Relaxed structures from a DFT study of XeF2 adsorbed on bare TiN(111), ending in Ti

They can include metastable forms and reference structures, such as a clean host or a free molecule. Learned potentials proposed many of the starting structures, and made any amorphous part.

A slab (F2N36O12Ti48Xe, net moment 6.7 μB), relaxed in r2SCAN+rVV10 with the first 48 atoms held:
99
Lattice="10.3475 0 0 -5.1737 8.9612 0 0 0 29" pbc="T T F"
O 1.725 0 5
O 6.898 0 5
O -0.862 1.494 5
O 4.311 1.494 5
O 1.725 2.987 5
O 6.898 2.987 5
O -0.862 4.481 5
O 4.311 4.481 5
O -3.449 5.974 5
O 1.725 5.974 5
O -0.862 7.468 5
O 4.311 7.468 5
Ti 3.449 0 5.95
Ti 8.623 0 5.95
Ti 0.862 1.494 5.95
Ti 6.036 1.494 5.95
Ti -1.725 2.987 5.95
Ti 3.449 2.987 5.95
Ti 0.862 4.481 5.95
Ti 6.036 4.481 5.95
Ti -1.725 5.974 5.95
Ti 3.449 5.974 5.95
Ti -4.311 7.468 5.95
Ti 0.862 7.468 5.95
N 0 0 7.17
N 5.174 0 7.17
N 2.587 1.494 7.17
N 7.761 1.494 7.17
N 0 2.987 7.17
N 5.174 2.987 7.17
N -2.587 4.481 7.17
N 2.587 4.481 7.17
N 0 5.974 7.17
N 5.174 5.974 7.17
N -2.587 7.468 7.17
N 2.587 7.468 7.17
Ti 1.725 0 8.389
Ti 6.898 0 8.389
Ti -0.862 1.494 8.389
Ti 4.311 1.494 8.389
Ti 1.725 2.987 8.389
Ti 6.898 2.987 8.389
Ti -0.862 4.481 8.389
Ti 4.311 4.481 8.389
Ti -3.449 5.974 8.389
Ti 1.725 5.974 8.389
Ti -0.862 7.468 8.389
Ti 4.311 7.468 8.389
N 3.448 0.003 9.63
N 8.626 0.002 9.626
N 0.862 1.499 9.627
N 6.037 1.496 9.625
N -1.724 2.989 9.625
N 3.449 2.991 9.627
N 0.863 4.487 9.629
N 6.037 4.482 9.625
N -1.722 5.978 9.63
N 3.454 5.976 9.627
N -4.306 7.471 9.629
N 0.865 7.469 9.63
Ti 5.177 0.005 10.859
Ti 2.588 1.494 10.866
Ti 7.76 1.487 10.865
Ti -0.002 2.999 10.868
Ti 5.168 2.983 10.865
Ti -2.582 4.489 10.861
Ti 2.582 4.485 10.867
Ti -0.001 5.975 10.874
Ti 5.185 5.978 10.868
Ti -2.586 7.467 10.874
Ti 2.587 7.469 10.866
Ti -5.168 8.959 10.867
N 1.727 0.006 12.095
N 6.91 0.015 12.075
N -0.862 1.497 12.075
N 4.318 1.511 12.075
N 1.729 2.989 12.072
N 6.895 2.981 12.071
N -0.847 4.475 12.092
N 4.314 4.482 12.075
N 1.729 5.979 12.095
N 6.885 5.985 12.092
N -0.862 7.468 12.114
N 4.311 7.472 12.072
Ti 3.449 0.036 13.207
Ti 0.854 1.533 13.198
Ti 6.031 1.485 13.212
Ti 3.439 3 13.204
Ti 8.608 2.989 13.196
Ti 0.875 4.496 13.225
Ti 6.045 4.469 13.196
Ti -1.75 5.931 13.217
Ti 3.488 5.987 13.198
Ti -4.305 7.486 13.225
Ti 0.893 7.485 13.208
Ti 3.466 8.959 13.204
F -0.01 6.024 14.443
F -2.539 7.484 14.443
Xe -0.238 8.547 17.088

A slab (F2N36O12Ti48Xe, net moment 6.5 μB), relaxed in r2SCAN+rVV10 with the first 48 atoms held:
99
Lattice="10.3475 0 0 -5.1737 8.9612 0 0 0 29" pbc="T T F"
O 1.725 0 5
O 6.898 0 5
O -0.862 1.494 5
O 4.311 1.494 5
O 1.725 2.987 5
O 6.898 2.987 5
O -0.862 4.481 5
O 4.311 4.481 5
O -3.449 5.974 5
O 1.725 5.974 5
O -0.862 7.468 5
O 4.311 7.468 5
Ti 3.449 0 5.95
Ti 8.623 0 5.95
Ti 0.862 1.494 5.95
Ti 6.036 1.494 5.95
Ti -1.725 2.987 5.95
Ti 3.449 2.987 5.95
Ti 0.862 4.481 5.95
Ti 6.036 4.481 5.95
Ti -1.725 5.974 5.95
Ti 3.449 5.974 5.95
Ti -4.311 7.468 5.95
Ti 0.862 7.468 5.95
N 0 0 7.17
N 5.174 0 7.17
N 2.587 1.494 7.17
N 7.761 1.494 7.17
N 0 2.987 7.17
N 5.174 2.987 7.17
N -2.587 4.481 7.17
N 2.587 4.481 7.17
N 0 5.974 7.17
N 5.174 5.974 7.17
N -2.587 7.468 7.17
N 2.587 7.468 7.17
Ti 1.725 0 8.389
Ti 6.898 0 8.389
Ti -0.862 1.494 8.389
Ti 4.311 1.494 8.389
Ti 1.725 2.987 8.389
Ti 6.898 2.987 8.389
Ti -0.862 4.481 8.389
Ti 4.311 4.481 8.389
Ti -3.449 5.974 8.389
Ti 1.725 5.974 8.389
Ti -0.862 7.468 8.389
Ti 4.311 7.468 8.389
N 3.453 0.005 9.629
N 8.626 0.004 9.625
N 0.865 1.499 9.627
N 6.036 1.494 9.63
N -1.724 2.988 9.627
N 3.45 2.994 9.627
N 0.862 4.487 9.629
N 6.039 4.481 9.627
N -1.721 5.976 9.629
N 3.452 5.977 9.625
N -4.308 7.471 9.626
N 0.863 7.471 9.63
Ti 0.008 0.001 10.863
Ti 5.176 -0.001 10.874
Ti 2.587 1.494 10.866
Ti 7.754 1.487 10.87
Ti 0.005 2.994 10.867
Ti 5.177 2.985 10.867
Ti -2.587 4.483 10.867
Ti 2.579 4.489 10.868
Ti 0.002 5.976 10.872
Ti 5.18 5.974 10.864
Ti -2.591 7.47 10.86
Ti 2.581 7.47 10.863
N 1.714 0.009 12.073
N 6.902 0.022 12.093
N -0.856 1.498 12.076
N 4.315 1.5 12.094
N 1.73 2.989 12.072
N 6.903 2.994 12.074
N -0.86 4.484 12.095
N 4.318 4.486 12.076
N 1.729 5.962 12.092
N 6.887 5.974 12.072
N -0.853 7.472 12.115
N 4.327 7.473 12.072
Ti 3.433 0.027 13.212
Ti 0.874 1.518 13.202
Ti 6.034 1.508 13.226
Ti 3.433 3.02 13.197
Ti 8.61 2.975 13.198
Ti 0.862 4.487 13.227
Ti 6.048 4.479 13.206
Ti -1.74 5.969 13.209
Ti 3.473 5.995 13.196
Ti -4.279 7.477 13.207
Ti 0.928 7.477 13.217
Ti 3.472 8.957 13.197
F -0.028 6.013 14.442
F -0.027 8.934 14.442
Xe -1.983 7.487 17.154

A slab (F2N36O12Ti48Xe, net moment 7 μB), relaxed in r2SCAN+rVV10 with the first 48 atoms held:
99
Lattice="10.3475 0 0 -5.1737 8.9612 0 0 0 29" pbc="T T F"
O 1.725 0 5
O 6.898 0 5
O -0.862 1.494 5
O 4.311 1.494 5
O 1.725 2.987 5
O 6.898 2.987 5
O -0.862 4.481 5
O 4.311 4.481 5
O -3.449 5.974 5
O 1.725 5.974 5
O -0.862 7.468 5
O 4.311 7.468 5
Ti 3.449 0 5.95
Ti 8.623 0 5.95
Ti 0.862 1.494 5.95
Ti 6.036 1.494 5.95
Ti -1.725 2.987 5.95
Ti 3.449 2.987 5.95
Ti 0.862 4.481 5.95
Ti 6.036 4.481 5.95
Ti -1.725 5.974 5.95
Ti 3.449 5.974 5.95
Ti -4.311 7.468 5.95
Ti 0.862 7.468 5.95
N 0 0 7.17
N 5.174 0 7.17
N 2.587 1.494 7.17
N 7.761 1.494 7.17
N 0 2.987 7.17
N 5.174 2.987 7.17
N -2.587 4.481 7.17
N 2.587 4.481 7.17
N 0 5.974 7.17
N 5.174 5.974 7.17
N -2.587 7.468 7.17
N 2.587 7.468 7.17
Ti 1.725 0 8.389
Ti 6.898 0 8.389
Ti -0.862 1.494 8.389
Ti 4.311 1.494 8.389
Ti 1.725 2.987 8.389
Ti 6.898 2.987 8.389
Ti -0.862 4.481 8.389
Ti 4.311 4.481 8.389
Ti -3.449 5.974 8.389
Ti 1.725 5.974 8.389
Ti -0.862 7.468 8.389
Ti 4.311 7.468 8.389
N 3.447 0.004 9.631
N 8.628 0.003 9.63
N 0.862 1.495 9.632
N 6.038 1.495 9.629
N -1.72 2.996 9.629
N 3.45 2.985 9.63
N 0.865 4.484 9.628
N 6.038 4.482 9.628
N -1.724 5.983 9.629
N 3.454 5.971 9.628
N -4.311 7.473 9.632
N 0.865 7.472 9.628
Ti 2.59 7.458 10.849
Ti -0.001 0.001 10.879
Ti 5.167 0.001 10.868
Ti 2.578 1.494 10.874
Ti 7.765 1.506 10.85
Ti 0.007 2.987 10.87
Ti 5.178 2.983 10.87
Ti -2.585 4.492 10.863
Ti 2.588 4.471 10.865
Ti 0.004 5.983 10.87
Ti 5.182 5.976 10.867
Ti -2.596 7.469 10.875
N 6.889 0.005 12.028
N 1.72 0.006 12.114
N 4.32 1.495 12.086
N 9.483 1.492 12.098
N 1.732 3 12.086
N 6.897 2.988 12.08
N -0.856 4.499 12.076
N 4.318 4.471 12.075
N -3.441 5.969 12.084
N 1.723 5.983 12.08
N -0.852 7.475 12.084
N 4.31 7.479 12.101
Ti 3.468 0.006 13.223
Ti 8.573 0.013 13.224
Ti 0.849 1.517 13.224
Ti 6.068 1.473 13.245
Ti -1.722 3.028 13.189
Ti 3.459 2.977 13.204
Ti 0.87 4.495 13.199
Ti 6.043 4.486 13.199
Ti -1.715 6.004 13.202
Ti 3.453 5.952 13.186
Ti 0.895 7.508 13.245
Ti 6.027 7.461 13.223
F 0.019 0.003 14.466
F 6.883 0.008 14.566
Xe 3.393 0.021 16.475

A slab (F2N36O12Ti48Xe, net moment 6.5 μB), relaxed in r2SCAN+rVV10 with the first 48 atoms held:
99
Lattice="10.3475 0 0 -5.1737 8.9612 0 0 0 29" pbc="T T F"
O 1.725 0 5
O 6.898 0 5
O -0.862 1.494 5
O 4.311 1.494 5
O 1.725 2.987 5
O 6.898 2.987 5
O -0.862 4.481 5
O 4.311 4.481 5
O -3.449 5.974 5
O 1.725 5.974 5
O -0.862 7.468 5
O 4.311 7.468 5
Ti 3.449 0 5.95
Ti 8.623 0 5.95
Ti 0.862 1.494 5.95
Ti 6.036 1.494 5.95
Ti -1.725 2.987 5.95
Ti 3.449 2.987 5.95
Ti 0.862 4.481 5.95
Ti 6.036 4.481 5.95
Ti -1.725 5.974 5.95
Ti 3.449 5.974 5.95
Ti -4.311 7.468 5.95
Ti 0.862 7.468 5.95
N 0 0 7.17
N 5.174 0 7.17
N 2.587 1.494 7.17
N 7.761 1.494 7.17
N 0 2.987 7.17
N 5.174 2.987 7.17
N -2.587 4.481 7.17
N 2.587 4.481 7.17
N 0 5.974 7.17
N 5.174 5.974 7.17
N -2.587 7.468 7.17
N 2.587 7.468 7.17
Ti 1.725 0 8.389
Ti 6.898 0 8.389
Ti -0.862 1.494 8.389
Ti 4.311 1.494 8.389
Ti 1.725 2.987 8.389
Ti 6.898 2.987 8.389
Ti -0.862 4.481 8.389
Ti 4.311 4.481 8.389
Ti -3.449 5.974 8.389
Ti 1.725 5.974 8.389
Ti -0.862 7.468 8.389
Ti 4.311 7.468 8.389
N 3.45 0.002 9.624
N 8.621 0.005 9.627
N 0.863 1.497 9.626
N 6.037 1.5 9.628
N -1.719 2.99 9.63
N 3.453 2.992 9.63
N 0.867 4.483 9.629
N 6.04 4.482 9.629
N -1.722 5.974 9.627
N 3.448 5.977 9.629
N -4.31 7.471 9.624
N 0.861 7.472 9.627
Ti 5.173 0.011 10.865
Ti 2.592 1.502 10.862
Ti 7.758 1.502 10.871
Ti 0.007 2.991 10.875
Ti 5.174 2.987 10.871
Ti -2.584 4.478 10.872
Ti 2.589 4.479 10.873
Ti 0.006 5.971 10.867
Ti 5.177 5.981 10.858
Ti -2.588 7.461 10.862
Ti 2.586 7.468 10.864
Ti 5.169 8.959 10.862
N 6.902 0 12.069
N -0.862 1.497 12.082
N 4.328 1.489 12.087
N 1.712 2.999 12.092
N 6.904 2.992 12.104
N -0.865 4.481 12.08
N 4.31 4.481 12.111
N -3.436 5.989 12.071
N 1.727 5.979 12.093
N -0.862 7.47 12.072
N 4.317 7.487 12.069
N -3.453 8.956 12.07
Ti 3.437 0.003 13.194
Ti 8.612 0.006 13.2
Ti 0.875 1.481 13.193
Ti 6.039 1.502 13.216
Ti 3.423 2.943 13.22
Ti -1.687 2.999 13.236
Ti 0.873 4.502 13.223
Ti 6.054 4.508 13.197
Ti -1.708 5.976 13.203
Ti 3.453 6.01 13.209
Ti 0.853 7.505 13.196
Ti 6.027 7.457 13.205
F 5.187 3.04 14.447
F 2.641 4.501 14.445
Xe 8.272 2.993 16.53

A slab (F2N36O12Ti48Xe, net moment 4.1 μB), relaxed in rev-vdW-DF2 with the first 48 atoms held:
99
Lattice="10.362 0 0 -5.181 8.9737 0 0 0 29.0406" pbc="T T F"
O 1.727 0 5.007
O 6.908 0 5.007
O -0.863 1.496 5.007
O 4.317 1.496 5.007
O 1.727 2.991 5.007
O 6.908 2.991 5.007
O -0.863 4.487 5.007
O 4.317 4.487 5.007
O -3.454 5.982 5.007
O 1.727 5.982 5.007
O -0.863 7.479 5.007
O 4.317 7.479 5.007
Ti 3.454 0 5.958
Ti 8.635 0 5.958
Ti 0.863 1.496 5.958
Ti 6.045 1.496 5.958
Ti -1.727 2.991 5.958
Ti 3.454 2.991 5.958
Ti 0.863 4.487 5.958
Ti 6.045 4.487 5.958
Ti -1.727 5.982 5.958
Ti 3.454 5.982 5.958
Ti -4.317 7.479 5.958
Ti 0.863 7.479 5.958
N 0 0 7.18
N 5.181 0 7.18
N 2.591 1.496 7.18
N 7.772 1.496 7.18
N 0 2.991 7.18
N 5.181 2.991 7.18
N -2.591 4.487 7.18
N 2.591 4.487 7.18
N 0 5.982 7.18
N 5.181 5.982 7.18
N -2.591 7.479 7.18
N 2.591 7.479 7.18
Ti 1.727 0 8.401
Ti 6.908 0 8.401
Ti -0.863 1.496 8.401
Ti 4.317 1.496 8.401
Ti 1.727 2.991 8.401
Ti 6.908 2.991 8.401
Ti -0.863 4.487 8.401
Ti 4.317 4.487 8.401
Ti -3.454 5.982 8.401
Ti 1.727 5.982 8.401
Ti -0.863 7.479 8.401
Ti 4.317 7.479 8.401
N 3.452 -0.001 9.642
N 8.636 0.004 9.637
N 0.865 1.499 9.635
N 6.044 1.499 9.638
N -1.726 2.996 9.638
N 3.455 2.995 9.641
N 0.869 4.492 9.641
N 6.046 4.489 9.64
N -1.725 5.986 9.641
N 3.457 5.982 9.642
N -4.314 7.478 9.641
N 0.865 7.481 9.636
Ti 5.175 0.002 10.874
Ti 2.595 1.495 10.876
Ti 7.771 1.5 10.875
Ti 0.002 2.998 10.874
Ti 5.18 2.995 10.883
Ti -2.59 4.49 10.881
Ti 2.593 4.486 10.887
Ti 0.001 5.98 10.877
Ti 5.181 5.985 10.881
Ti -2.591 7.474 10.887
Ti 2.595 7.478 10.872
Ti 5.181 8.971 10.873
N 1.724 0.001 12.115
N 6.913 0.011 12.096
N 4.33 1.497 12.094
N 9.493 1.501 12.097
N 1.725 2.997 12.117
N 6.913 2.992 12.107
N -0.865 4.481 12.093
N 4.323 4.487 12.132
N -3.451 5.98 12.132
N 1.735 5.989 12.115
N -0.861 7.488 12.116
N 4.313 7.493 12.089
Ti 3.447 0.019 13.231
Ti 0.841 1.504 13.193
Ti 6.035 1.498 13.205
Ti -1.709 3.01 13.205
Ti 3.441 2.978 13.224
Ti 0.863 4.511 13.231
Ti 6.064 4.467 13.227
Ti -1.695 5.995 13.224
Ti 3.464 5.998 13.22
Ti 0.881 7.509 13.194
Ti 6.039 7.484 13.221
Ti 3.466 8.971 13.205
F 2.623 4.492 14.498
F -2.606 7.455 14.498
Xe 5.921 4.711 16.387

A slab (F2N36O12Ti48Xe, net moment 3.9 μB), relaxed in vdW-DF2 with the first 48 atoms held:
99
Lattice="10.6041 0 0 -5.3021 9.1834 0 0 0 29.7192" pbc="T T F"
O 1.768 0 5.124
O 7.069 0 5.124
O -0.883 1.531 5.124
O 4.418 1.531 5.124
O 1.768 3.061 5.124
O 7.069 3.061 5.124
O -0.883 4.592 5.124
O 4.418 4.592 5.124
O -3.535 6.122 5.124
O 1.768 6.122 5.124
O -0.883 7.653 5.124
O 4.418 7.653 5.124
Ti 3.534 0 6.098
Ti 8.837 0 6.098
Ti 0.883 1.531 6.098
Ti 6.186 1.531 6.098
Ti -1.768 3.061 6.098
Ti 3.534 3.061 6.098
Ti 0.883 4.592 6.098
Ti 6.186 4.592 6.098
Ti -1.768 6.122 6.098
Ti 3.534 6.122 6.098
Ti -4.418 7.653 6.098
Ti 0.883 7.653 6.098
N 0 0 7.348
N 5.302 0 7.348
N 2.651 1.531 7.348
N 7.953 1.531 7.348
N 0 3.061 7.348
N 5.302 3.061 7.348
N -2.651 4.592 7.348
N 2.651 4.592 7.348
N 0 6.122 7.348
N 5.302 6.122 7.348
N -2.651 7.653 7.348
N 2.651 7.653 7.348
Ti 1.768 0 8.597
Ti 7.069 0 8.597
Ti -0.883 1.531 8.597
Ti 4.418 1.531 8.597
Ti 1.768 3.061 8.597
Ti 7.069 3.061 8.597
Ti -0.883 4.592 8.597
Ti 4.418 4.592 8.597
Ti -3.535 6.122 8.597
Ti 1.768 6.122 8.597
Ti -0.883 7.653 8.597
Ti 4.418 7.653 8.597
N 3.533 0 9.865
N 8.838 0.002 9.859
N 0.885 1.533 9.859
N 6.186 1.533 9.859
N -1.766 3.064 9.859
N 3.533 3.065 9.864
N 0.888 4.596 9.864
N 6.187 4.594 9.861
N -1.766 6.128 9.864
N 3.536 6.121 9.865
N -4.414 7.654 9.864
N 0.885 7.655 9.86
Ti 5.296 0.003 11.126
Ti 2.656 1.53 11.124
Ti 7.953 1.532 11.127
Ti 0.001 3.068 11.125
Ti 5.297 3.06 11.129
Ti -2.646 4.596 11.127
Ti 2.651 4.591 11.146
Ti -0.001 6.119 11.125
Ti 5.3 6.126 11.124
Ti -2.651 7.651 11.146
Ti 2.656 7.65 11.125
Ti 5.303 9.178 11.126
N 7.074 0.01 12.38
N 4.435 1.533 12.37
N 9.715 1.534 12.38
N 1.766 3.068 12.406
N 7.074 3.06 12.381
N -0.889 4.582 12.368
N 4.419 4.59 12.408
N -3.529 6.124 12.408
N 1.776 6.126 12.405
N -0.885 7.662 12.405
N 4.412 7.669 12.367
N -3.536 9.181 12.405
Ti 3.535 0.043 13.547
Ti 0.861 1.538 13.495
Ti 6.176 1.538 13.518
Ti 3.535 3.031 13.546
Ti -1.754 3.082 13.518
Ti 0.857 4.622 13.548
Ti 6.205 4.574 13.504
Ti -1.726 6.115 13.545
Ti 3.57 6.147 13.542
Ti 6.158 7.644 13.542
Ti 0.901 7.682 13.497
Ti 3.547 9.179 13.517
F 2.661 4.596 14.795
F -2.657 7.644 14.795
Xe 6.141 5.106 17.536
